Relaxed surfaces of Pt3Ge2 (Pnma)

Miller indices refer to the conventional cell with roughly a = 12.2 Å, b = 7.5 Å, c = 6.9 Å. A slab's termination, or an adsorbate's site, needn't be the most stable one. Unless it was free, the lattice is the bulk crystal's, which may come from another functional.

A (102) slab with CO added as an adsorbate (CGe48OPt72), relaxed in r2SCAN with the first 76 atoms held:
122
Lattice="7.5756 0 0 0 25.5597 0 0 0 24.2356" pbc="T T F"
Ge 0.01 4.072 5.871
Ge 3.777 4.072 5.871
Ge 0.007 16.849 5.872
Ge 3.781 16.849 5.872
Ge 1.894 0.895 6.933
Ge 1.894 7.452 6.898
Ge 1.894 13.674 6.933
Ge 1.894 20.232 6.904
Pt 4.191 1.851 7.154
Pt 7.173 1.851 7.154
Pt 4.191 14.63 7.158
Pt 7.173 14.63 7.158
Pt 4.257 8.267 7.287
Pt 7.107 8.267 7.287
Pt 4.257 21.048 7.291
Pt 7.106 21.048 7.291
Pt 1.894 3.351 7.431
Pt 1.894 16.131 7.429
Pt 5.682 4.114 7.549
Pt 5.682 16.893 7.554
Pt 1.894 9.741 7.687
Pt 5.682 10.488 7.703
Pt 1.894 22.523 7.684
Pt 5.682 23.269 7.705
Pt 0.452 5.627 7.919
Pt 3.336 5.627 7.919
Pt 0.452 18.406 7.921
Pt 3.336 18.406 7.921
Pt 0.468 12 8.057
Pt 3.319 12 8.057
Pt 0.469 24.78 8.056
Pt 3.319 24.78 8.056
Ge 5.682 0.132 8.152
Ge 5.682 6.534 8.249
Ge 5.682 12.909 8.152
Ge 5.682 19.313 8.25
Ge 3.81 3.328 9.222
Ge 7.553 3.328 9.222
Ge 3.846 9.759 9.232
Ge 7.517 9.759 9.232
Ge 3.809 16.108 9.223
Ge 7.554 16.108 9.223
Ge 3.844 22.54 9.233
Ge 7.519 22.54 9.233
Ge 1.894 6.222 10.045
Ge 1.894 19.002 10.046
Ge 1.894 12.623 10.094
Ge 1.894 25.404 10.094
Pt 4.264 0.855 10.305
Pt 7.099 0.855 10.305
Pt 4.252 7.214 10.308
Pt 7.112 7.214 10.308
Pt 4.265 13.632 10.304
Pt 7.099 13.632 10.304
Pt 4.252 19.994 10.309
Pt 7.112 19.994 10.309
Pt 1.894 2.347 10.634
Pt 1.894 15.124 10.637
Pt 1.894 8.664 10.792
Pt 1.894 21.444 10.792
Pt 5.682 3.181 10.944
Pt 5.682 15.961 10.944
Pt 5.682 9.498 11.102
Pt 5.682 22.281 11.099
Pt 0.464 4.631 11.427
Pt 3.324 4.631 11.427
Pt 0.477 10.991 11.431
Pt 3.311 10.991 11.431
Pt 0.464 17.411 11.426
Pt 3.324 17.411 11.426
Pt 0.477 23.772 11.431
Pt 3.311 23.772 11.431
Ge 5.682 12 11.642
Ge 5.682 24.782 11.642
Ge 5.682 5.623 11.69
Ge 5.682 18.403 11.69
Ge 3.789 2.109 12.475
Ge 7.575 2.109 12.475
Ge 0.018 8.536 12.513
Ge 3.769 8.536 12.513
Ge 0.061 14.867 12.502
Ge 3.727 14.867 12.502
Ge 0.019 21.31 12.516
Ge 3.769 21.31 12.516
Ge 1.894 5.383 13.428
Ge 1.894 18.109 13.485
Ge 1.894 11.715 13.595
Ge 1.894 24.476 13.571
Pt 4.253 12.633 13.673
Pt 7.111 12.633 13.673
Pt 4.238 25.435 13.662
Pt 7.126 25.435 13.661
Pt 4.234 6.222 13.806
Pt 7.129 6.221 13.806
Pt 4.239 19.016 13.816
Pt 7.124 19.016 13.816
Pt 1.894 1.368 14.037
Pt 1.894 14.144 14.034
Pt 5.682 14.894 14.041
Pt 5.682 2.141 14.082
Pt 1.894 7.763 14.163
Pt 1.894 20.536 14.17
Pt 5.682 8.496 14.304
Pt 5.682 21.29 14.315
Pt 0.466 16.372 14.436
Pt 3.321 16.372 14.436
Pt 0.465 3.648 14.512
Pt 3.323 3.649 14.511
Pt 0.387 10.011 14.595
Pt 3.401 10.011 14.595
Pt 0.386 22.8 14.595
Pt 3.402 22.8 14.595
Ge 5.682 10.972 14.822
Ge 5.682 17.186 14.834
Ge 5.682 23.77 14.789
Ge 5.682 4.448 14.906
C 1.894 2.712 15.717
Ge 3.791 7.796 15.867
Ge 7.572 7.796 15.868
Ge 0.002 20.576 15.863
Ge 3.786 20.576 15.863
O 1.895 2.451 16.864

A (102) slab with CO added as an adsorbate (CGe48OPt72), relaxed in r2SCAN with the first 76 atoms held:
122
Lattice="7.5756 0 0 0 25.5597 0 0 0 24.2356" pbc="T T F"
Ge 0.01 4.072 5.871
Ge 3.777 4.072 5.871
Ge 0.007 16.849 5.872
Ge 3.781 16.849 5.872
Ge 1.894 0.895 6.933
Ge 1.894 7.452 6.898
Ge 1.894 13.674 6.933
Ge 1.894 20.232 6.904
Pt 4.191 1.851 7.154
Pt 7.173 1.851 7.154
Pt 4.191 14.63 7.158
Pt 7.173 14.63 7.158
Pt 4.257 8.267 7.287
Pt 7.107 8.267 7.287
Pt 4.257 21.048 7.291
Pt 7.106 21.048 7.291
Pt 1.894 3.351 7.431
Pt 1.894 16.131 7.429
Pt 5.682 4.114 7.549
Pt 5.682 16.893 7.554
Pt 1.894 9.741 7.687
Pt 5.682 10.488 7.703
Pt 1.894 22.523 7.684
Pt 5.682 23.269 7.705
Pt 0.452 5.627 7.919
Pt 3.336 5.627 7.919
Pt 0.452 18.406 7.921
Pt 3.336 18.406 7.921
Pt 0.468 12 8.057
Pt 3.319 12 8.057
Pt 0.469 24.78 8.056
Pt 3.319 24.78 8.056
Ge 5.682 0.132 8.152
Ge 5.682 6.534 8.249
Ge 5.682 12.909 8.152
Ge 5.682 19.313 8.25
Ge 3.81 3.328 9.222
Ge 7.553 3.328 9.222
Ge 3.846 9.759 9.232
Ge 7.517 9.759 9.232
Ge 3.809 16.108 9.223
Ge 7.554 16.108 9.223
Ge 3.844 22.54 9.233
Ge 7.519 22.54 9.233
Ge 1.894 6.222 10.045
Ge 1.894 19.002 10.046
Ge 1.894 12.623 10.094
Ge 1.894 25.404 10.094
Pt 4.264 0.855 10.305
Pt 7.099 0.855 10.305
Pt 4.252 7.214 10.308
Pt 7.112 7.214 10.308
Pt 4.265 13.632 10.304
Pt 7.099 13.632 10.304
Pt 4.252 19.994 10.309
Pt 7.112 19.994 10.309
Pt 1.894 2.347 10.634
Pt 1.894 15.124 10.637
Pt 1.894 8.664 10.792
Pt 1.894 21.444 10.792
Pt 5.682 3.181 10.944
Pt 5.682 15.961 10.944
Pt 5.682 9.498 11.102
Pt 5.682 22.281 11.099
Pt 0.464 4.631 11.427
Pt 3.324 4.631 11.427
Pt 0.477 10.991 11.431
Pt 3.311 10.991 11.431
Pt 0.464 17.411 11.426
Pt 3.324 17.411 11.426
Pt 0.477 23.772 11.431
Pt 3.311 23.772 11.431
Ge 5.682 12 11.642
Ge 5.682 24.782 11.642
Ge 5.682 5.623 11.69
Ge 5.682 18.403 11.69
Ge 0.007 2.086 12.494
Ge 3.741 2.179 12.53
Ge 0.023 8.513 12.513
Ge 3.761 8.538 12.514
Ge 0.063 14.86 12.503
Ge 3.73 14.861 12.503
Ge 0.019 21.307 12.516
Ge 3.768 21.306 12.515
Ge 1.913 5.299 13.47
Ge 1.895 18.098 13.485
Ge 1.902 11.709 13.594
Ge 1.891 24.491 13.574
Pt 4.242 25.423 13.644
Pt 4.244 6.203 13.749
Pt 4.26 12.624 13.678
Pt 7.115 12.622 13.678
Pt 7.11 25.405 13.667
Pt 7.147 6.232 13.814
Pt 4.239 19.006 13.816
Pt 7.124 19.004 13.817
Pt 1.885 1.364 13.971
Pt 1.897 14.135 14.034
Pt 5.686 14.887 14.042
Pt 5.672 2.097 14.099
Pt 1.913 7.72 14.191
Pt 1.892 20.523 14.164
Pt 5.684 8.489 14.304
Pt 5.68 21.285 14.312
Pt 0.462 3.594 14.419
Pt 0.47 16.362 14.438
Pt 3.323 16.361 14.439
Pt 0.408 9.988 14.578
Pt 3.4 9.994 14.597
Pt 0.392 22.788 14.589
Pt 3.39 22.789 14.587
Pt 3.328 3.546 14.768
Ge 5.73 4.418 14.807
Ge 5.691 10.949 14.807
Ge 5.683 17.179 14.836
Ge 5.671 23.755 14.793
Ge 0.008 7.783 15.871
Ge 3.806 7.761 15.854
Ge 0 20.566 15.859
Ge 3.785 20.568 15.859
C 2.841 3.702 16.58
O 2.521 3.741 17.676
